Relaxed surfaces of Hf3O3N2 (Cmcm)

Miller indices refer to the conventional cell with roughly a = 4.0 Å, b = 10.5 Å, c = 10.5 Å. A slab's termination, or an adsorbate's site, needn't be the most stable one. Unless it was free, the lattice is the bulk crystal's, which may come from another functional.

A (110) slab (18 Hf, 12 N and 18 O atoms), relaxed in r2SCAN:
48
Lattice="5.6282 0 0 0 10.5352 0 0 0 24.7925" pbc="T T F"
N 1.396 6.084 7.549
N 1.396 9.719 7.549
O 2.024 2.634 7.812
Hf 2.305 7.901 8.047
Hf 2.735 0.618 8.202
Hf 2.735 4.65 8.202
O 3.829 6.498 8.491
O 3.829 9.305 8.491
O 4.719 1.217 8.699
O 4.719 4.05 8.699
Hf 0.023 5.885 9.112
Hf 0.023 9.918 9.112
Hf 0.517 2.634 9.291
O 1.053 7.901 9.614
N 1.591 0.819 9.805
N 1.591 4.449 9.805
N 5.428 6.098 11.252
N 5.428 9.705 11.252
O 0.312 2.634 11.422
Hf 0.844 7.901 11.72
Hf 1.324 0.592 11.887
Hf 1.324 4.676 11.887
O 2.307 6.492 12.251
O 2.307 9.311 12.251
O 3.174 1.224 12.541
O 3.174 4.043 12.541
Hf 4.157 5.859 12.906
Hf 4.157 9.943 12.906
Hf 4.637 2.634 13.072
O 5.169 7.901 13.371
N 0.052 0.83 13.541
N 0.052 4.437 13.541
N 3.89 6.087 14.988
N 3.89 9.716 14.988
O 4.428 2.634 15.179
Hf 4.964 7.901 15.502
Hf 5.458 0.617 15.681
Hf 5.458 4.65 15.681
O 0.762 6.485 16.094
O 0.762 9.318 16.094
O 1.652 1.231 16.302
O 1.652 4.037 16.302
Hf 2.746 5.886 16.591
Hf 2.746 9.917 16.591
Hf 3.176 2.634 16.746
O 3.457 7.901 16.981
N 4.085 0.816 17.243
N 4.085 4.451 17.243

A (023) slab (24 Hf, 16 N and 24 O atoms), relaxed in r2SCAN:
64
Lattice="4.0315 0 0 2.0157 18.9607 0 0 0 26.3006" pbc="T T F"
O 4.031 3.134 7.568
O 2.016 9.171 7.999
O 4.031 6.672 8.131
N 2.016 0.619 8.279
N 2.016 13.073 8.256
Hf 4.031 1.404 8.459
Hf 2.016 7.222 8.474
Hf 2.016 11.009 8.779
Hf 4.031 13.515 8.854
Hf 4.031 4.536 8.974
N 2.016 5.151 9.218
N 4.031 11.385 9.239
O 4.031 15.626 9.343
Hf 4.031 17.761 9.262
O 2.016 18.142 9.575
O 4.031 2.555 10.085
O 2.016 7.586 10.418
O 4.031 13.499 10.93
O 2.016 10.901 10.986
N 4.031 5.036 11.199
Hf 2.016 5.614 11.297
Hf 4.031 11.426 11.337
N 4.031 17.67 11.308
Hf 4.031 15.47 11.517
Hf 2.016 18.006 11.822
N 2.016 15.828 12.048
Hf 4.031 3.119 12.077
Hf 2.016 8.836 12.053
N 4.031 9.458 12.166
O 4.031 1.023 12.396
O 2.016 3.638 12.475
O 2.016 6.947 12.932
O 4.031 11.929 13.369
O 4.031 15.238 13.825
O 2.016 17.853 13.904
N 2.016 9.418 14.135
Hf 4.031 10.04 14.248
Hf 2.016 15.757 14.224
N 4.031 3.047 14.253
Hf 4.031 0.87 14.479
Hf 2.016 3.406 14.783
N 2.016 1.206 14.993
Hf 2.016 7.45 14.964
Hf 4.031 13.262 15.004
N 2.016 13.84 15.101
O 4.031 7.974 15.314
O 2.016 5.377 15.371
O 4.031 11.289 15.882
O 2.016 16.321 16.216
O 4.031 0.734 16.726
Hf 2.016 1.115 17.039
O 2.016 3.25 16.957
N 2.016 7.491 17.061
N 4.031 13.725 17.082
Hf 2.016 14.34 17.326
Hf 2.016 5.361 17.446
Hf 4.031 7.867 17.521
Hf 4.031 11.654 17.826
Hf 2.016 17.472 17.842
N 4.031 5.802 18.044
N 4.031 18.257 18.022
O 2.016 12.204 18.17
O 4.031 9.704 18.302
O 2.016 15.741 18.732

A (010) slab (12 Hf, 8 N and 12 O atoms), relaxed in r2SCAN:
32
Lattice="4.0315 0 0 0 10.5352 0 0 0 24.5934" pbc="T T F"
O 0 6.39 7.539
O 0 9.413 7.539
Hf 0 0.453 8.663
Hf 0 4.815 8.663
Hf 0 7.901 8.83
N 2.016 0.813 9.118
N 2.016 4.455 9.118
O 0 2.634 9.626
O 2.016 7.901 9.63
Hf 2.016 2.634 10.228
N 0 6.084 10.242
N 0 9.719 10.242
Hf 2.016 5.913 10.817
Hf 2.016 9.89 10.817
O 2.016 1.222 11.819
O 2.016 4.046 11.819
O 2.016 6.489 12.774
O 2.016 9.314 12.774
Hf 2.016 0.646 13.776
Hf 2.016 4.622 13.776
N 0 0.816 14.351
N 0 4.451 14.351
Hf 2.016 7.901 14.365
O 2.016 2.634 14.963
O 0 7.901 14.967
N 2.016 6.08 15.475
N 2.016 9.722 15.475
Hf 0 2.634 15.764
Hf 0 5.721 15.93
Hf 0 10.082 15.93
O 0 1.122 17.054
O 0 4.145 17.054

A (011) slab (18 Hf, 12 N and 18 O atoms), relaxed in r2SCAN:
48
Lattice="4.0315 0 0 0 14.881 0 0 0 26.189" pbc="T T F"
O 0 11.33 7.642
O 2.016 13.761 7.963
Hf 2.016 11.772 8.089
Hf 0 9.009 8.317
N 2.016 9.57 8.429
O 0 7.078 8.649
N 2.016 2.619 9.031
Hf 2.016 0.51 9.113
N 0 0.767 9.636
Hf 0 2.938 9.702
O 2.016 11.724 10.068
N 0 9.139 10.358
O 0 4.83 10.648
Hf 2.016 9.628 10.612
Hf 0 6.915 10.655
O 2.016 7.434 11.166
O 2.016 14.837 11.258
Hf 0 0.412 11.687
O 0 2.495 11.746
Hf 2.016 12.641 11.905
N 0 13.197 12.135
O 2.016 10.604 12.408
Hf 0 4.354 12.727
N 0 6.507 12.842
N 2.016 4.591 13.347
Hf 2.016 6.744 13.462
O 0 0.493 13.781
N 2.016 12.782 14.054
Hf 0 13.338 14.284
O 2.016 8.602 14.443
Hf 2.016 10.685 14.502
O 0 11.141 14.931
O 0 3.664 15.023
Hf 2.016 4.183 15.534
O 2.016 6.267 15.541
Hf 0 1.47 15.577
N 2.016 1.959 15.831
O 0 14.254 16.121
Hf 2.016 8.16 16.487
N 2.016 10.331 16.553
Hf 0 10.587 17.076
N 0 8.479 17.158
O 2.016 4.02 17.54
N 0 1.527 17.76
Hf 2.016 2.088 17.872
Hf 0 14.206 18.1
O 0 12.217 18.226
O 2.016 14.649 18.547
